Relaxed surfaces of CaMnGeO4 (Pnma)

Miller indices refer to the conventional cell with roughly a = 11.4 Å, b = 6.6 Å, c = 5.2 Å. A slab's termination, or an adsorbate's site, needn't be the most stable one. Unless it was free, the lattice is the bulk crystal's, which may come from another functional.

A (100) slab (4 Ca, 4 Ge, 4 Mn and 16 O atoms), relaxed in r2SCAN+U:
28
Lattice="5.1033 0 0 0 6.5342 0 0 0 25.7374" pbc="T T F"
Ca 2.645 4.901 7.841
O 3.668 0.181 8.298
O 3.668 3.086 8.297
Ge 2.974 1.634 9.011
O 1.248 1.633 9.188
O 1.296 4.9 9.505
Mn 0.025 0.054 10.045
Mn 0.025 3.213 10.045
O 3.796 1.634 10.613
O 3.89 4.901 11
Ge 2.156 4.901 11.099
O 1.372 3.51 11.836
O 1.372 6.291 11.836
Ca 2.486 1.633 12.536
Ca 5.037 4.9 13.201
O 3.924 0.243 13.901
O 3.924 3.024 13.902
Ge 4.708 1.633 14.639
O 1.338 1.634 14.738
O 1.244 4.901 15.124
Mn 2.577 3.321 15.693
Mn 2.577 6.48 15.693
O 3.847 1.633 16.233
O 3.799 4.9 16.549
Ge 0.422 4.901 16.726
O 1.116 3.448 17.44
O 1.116 6.353 17.441
Ca 0.093 1.634 17.897

A (121) slab (16 Ca, 16 Ge, 16 Mn and 64 O atoms), relaxed in r2SCAN+U:
112
Lattice="12.1191 0 0 4.298 11.6409 0 0 0 25.7082" pbc="T T F"
O 5.876 3.6 7.56
O 14.172 11.578 7.925
O 6.507 0.739 8.113
O 0.54 1.341 8.153
O 14.851 7.855 8.282
Ca 10.155 10.247 8.371
Ca 7.602 4.635 8.47
O 8.907 8.272 8.456
Ge 5.831 2.274 8.639
O 11.792 8.906 8.606
Ge 14.186 6.342 8.702
Ge 11.246 0.557 8.804
O 12.58 5.824 8.847
O 5.977 8.974 8.781
Mn 8.431 1.109 8.918
Mn 4.709 7.298 8.907
Mn 10.793 7.279 8.892
Mn 2.343 1.499 8.956
O 3.436 5.402 9.084
O 9.753 5.194 9.276
O 6.671 6.444 9.318
Ge 7.408 8.101 9.288
Ca 13.737 9.639 9.279
O 4.286 2.007 9.53
Ca 11.729 3.677 9.46
O 10.384 1.885 9.712
O 7.219 2.747 9.757
O 15.742 11.016 10.131
O 1.537 2.916 10.382
O 9.874 10.677 10.594
O 12.768 11.448 10.624
O 2.268 0.303 10.743
Ca 3.561 4.006 10.897
Ca 5.472 9.91 10.881
Ge 9.838 5.524 11.008
O 10.513 7.169 11.073
O 4.538 7.622 11.066
O 7.466 8.381 11.053
O 13.774 8.253 11.322
Mn 4.319 0.625 11.418
Mn 10.365 0.666 11.512
Mn 6.434 6.537 11.523
Ge 11.29 11.22 11.505
O 11.27 4.652 11.582
Ge 1.645 1.703 11.674
Mn 12.446 6.542 11.696
O 8.353 5.295 11.899
Ge 3.054 7.379 11.944
Ca 7.371 3.049 12.034
O 5.468 4.562 12.034
O 2.363 5.726 11.989
Ca 9.405 8.898 12.156
O 6.299 1.034 12.282
O 12.288 1.452 12.542
O 3.121 2.189 12.507
O 9.338 2.172 12.83
O 11.377 10.119 12.879
O 5.475 10.102 13.201
O 8.427 10.839 13.166
O 14.416 11.257 13.426
Ca 11.31 3.393 13.552
O 6.233 6.565 13.719
O 3.128 7.729 13.674
Ca 13.344 9.243 13.674
Ge 5.542 4.912 13.764
O 12.363 6.996 13.809
Mn 8.269 5.749 14.012
Ge 6.951 10.589 14.034
O 9.445 7.64 14.126
Ge 9.425 1.071 14.203
Mn 2.162 5.755 14.185
Mn 10.35 11.625 14.196
Mn 12.098 0.025 14.29
O 6.941 4.038 14.387
O 4.058 4.669 14.642
O 10.202 5.122 14.636
O 13.249 3.91 14.655
Ge 10.877 6.767 14.7
Ca 3.124 2.381 14.827
Ca 5.035 8.285 14.811
O 2.03 0.347 14.966
O 7.947 0.843 15.084
O 10.841 1.614 15.114
O 7.059 9.375 15.326
O 4.973 1.275 15.578
O 13.496 9.544 15.951
O 10.331 10.406 15.996
Ca 8.986 8.614 16.248
O 4.31 10.285 16.178
Ca 6.979 2.652 16.429
Ge 13.307 4.19 16.42
O 14.044 5.847 16.39
O 10.962 7.097 16.432
O 5.16 6.889 16.625
Mn 3.887 4.993 16.802
Mn 9.922 5.012 16.816
Mn 6.253 10.792 16.752
Mn 12.284 11.183 16.79
Ge 5.172 0.093 16.904
O 2.619 3.317 16.927
O 8.135 6.468 16.861
Ge 6.529 5.949 17.006
O 8.923 3.386 17.102
Ge 14.884 10.018 17.07
Ca 13.113 7.657 17.239
Ca 10.56 2.045 17.337
O 11.808 4.019 17.252
O 5.864 4.436 17.426
O 8.056 10.951 17.555
O 14.208 11.553 17.595
O 6.543 0.714 17.783
O 14.84 8.692 18.148

A (201) slab (12 Ca, 12 Ge, 12 Mn and 48 O atoms), relaxed in r2SCAN+U with the first 34 atoms held:
84
Lattice="6.5342 0 0 0 15.2353 0 0 0 27.1119" pbc="T T F"
O 4.901 1.515 11.422
Ca 1.634 3.628 11.419
Mn 0 0 11.662
Mn 3.267 0 11.662
Ca 4.901 11.608 11.904
O 1.634 13.72 11.901
O 1.634 5.992 12.024
O 4.901 6.361 12.159
O 4.901 13.892 12.255
Ge 4.901 8.09 12.605
O 0.241 11.452 13.245
O 3.026 11.452 13.245
Ge 1.634 12.539 13.182
O 0.241 3.677 13.419
O 3.026 3.677 13.419
Ca 1.634 9.458 13.401
Mn 0 5.908 13.556
Mn 3.267 5.908 13.556
Ca 4.901 2.359 13.711
O 3.508 8.139 13.693
O 6.294 8.139 13.693
O 3.508 0.365 13.867
O 6.294 0.365 13.867
Ge 4.901 14.513 13.93
Ge 1.634 3.726 14.507
O 1.634 13.16 14.857
O 1.634 5.455 14.953
O 4.901 5.825 15.088
Ca 1.634 0.209 15.208
O 4.901 13.332 15.21
Mn 0 11.816 15.45
Mn 3.267 11.816 15.45
Ca 4.901 8.189 15.693
O 1.634 10.301 15.69
O 4.589 12.643 7.697
Ca 4.851 14.892 8.29
O 4.782 1.768 8.587
O 4.633 9.572 8.554
Ge 4.734 11.365 8.774
Ge 1.64 0.617 9.345
O 0.264 14.674 9.438
O 2.967 14.634 9.509
Ca 1.566 12.791 9.74
O 0.2 7.204 9.762
O 3.188 7.34 9.788
Mn 6.375 9.22 9.834
O 6.214 11.376 9.801
Mn 3.296 9.259 9.92
Ge 4.873 2.691 10.045
Ca 4.954 5.634 10.001
O 3.329 11.232 9.967
O 6.261 3.785 10.18
O 3.552 3.858 10.238
Ge 1.665 7.135 10.696
O 1.643 1.254 11.026
O 1.736 8.975 11.063
O 4.901 9.304 11.366
O 1.632 2.511 15.751
O 4.9 2.877 16.031
O 4.902 10.479 16.037
Ge 4.901 4.663 16.43
O 0.226 8.086 17.022
O 3.041 8.086 17.022
Ge 1.634 9.135 16.959
O 0.207 0.251 17.207
O 3.06 0.252 17.206
Mn 0.106 2.545 17.263
Mn 3.16 2.546 17.262
O 3.43 4.655 17.375
O 6.371 4.654 17.375
Ca 1.634 6.014 17.374
Ca 4.9 14.179 17.408
O 3.553 12.116 17.73
O 6.249 12.117 17.73
Ge 4.901 10.975 17.751
Ge 1.634 0.313 18.317
O 1.633 2.052 18.634
O 1.634 9.912 18.578
O 4.901 9.64 18.933
Ca 1.634 12.186 18.877
Mn 0.1 8.441 19.165
Mn 3.167 8.441 19.165
O 1.634 7.318 19.462
O 1.636 14.278 19.454

A (101) slab (12 Ca, 12 Ge, 12 Mn and 48 O atoms), relaxed in r2SCAN+U:
84
Lattice="6.5342 0 0 0 12.409 0 0 0 28.9753" pbc="T T F"
Mn 0.328 1.83 8.019
O 1.66 0.45 8.136
O 0.025 5.931 8.09
O 2.958 6.079 8.055
Mn 3.459 7.97 8.058
O 5.085 0.919 8.49
Ca 4.768 4.966 8.861
Ge 1.412 6.437 8.931
O 1.704 8.211 8.996
O 4.837 8.882 9.123
Ca 4.987 11.168 9.061
O 6.245 3.092 9.451
O 3.481 3.162 9.599
Ge 4.787 2.062 9.82
Ge 1.699 12.297 9.769
O 0.311 11.29 10.23
O 3.089 11.307 10.197
O 1.556 5.812 10.61
O 4.846 6.289 10.697
Ge 4.902 8.067 10.68
Ca 1.608 3.407 10.838
Ca 1.647 9.443 10.928
O 1.657 1.061 11.114
O 4.895 1.309 11.404
O 3.516 8.407 11.716
O 6.304 8.39 11.677
Mn 3.186 6.225 12.117
Mn 6.525 6.186 12.128
Mn 0.025 12.402 12.151
Mn 3.279 12.389 12.178
O 0.219 4.044 12.721
O 2.992 4.058 12.719
O 1.661 11.027 12.863
O 4.923 11.29 13.141
Ca 4.874 2.876 13.355
O 1.6 6.223 13.634
O 4.877 6.572 13.632
Ca 4.909 9.012 13.574
Ge 1.607 4.441 13.753
O 3.53 1.015 14.119
O 6.304 1.026 14.095
Ge 1.659 10.307 14.448
Ge 4.926 0.004 14.528
O 0.262 9.297 14.857
O 3.037 9.285 14.881
Ge 4.874 5.871 15.223
O 1.61 3.739 15.344
O 4.867 4.089 15.341
Ca 1.641 1.3 15.402
Ca 1.607 7.435 15.621
O 1.656 11.43 15.835
O 4.928 11.694 16.113
O 3.486 6.268 16.254
O 6.259 6.254 16.257
Mn 3.258 4.126 16.848
Mn 0.012 10.331 16.798
Mn 3.292 10.318 16.824
Mn 6.454 4.087 16.859
O 0.249 1.904 17.26
O 3.037 1.921 17.299
O 1.627 9.003 17.571
O 4.925 9.25 17.861
Ca 4.914 0.868 18.048
Ca 4.876 6.904 18.137
Ge 1.635 2.245 18.295
O 1.58 4.022 18.279
O 4.823 4.5 18.365
O 3.577 11.43 18.746
O 6.355 11.414 18.779
Ge 1.519 8.25 19.156
Ge 4.966 10.423 19.207
O 0.214 7.149 19.376
O 2.978 7.22 19.524
O 1.57 1.43 19.853
Ca 1.72 11.552 19.915
O 4.971 2.101 19.981
Ge 4.68 3.875 20.045
Ca 1.501 5.345 20.114
O 1.818 9.393 20.486
O 4.927 9.861 20.84
Mn 0.191 2.342 20.917
O 6.226 4.232 20.92
O 3.293 4.383 20.886
Mn 3.595 8.481 20.957
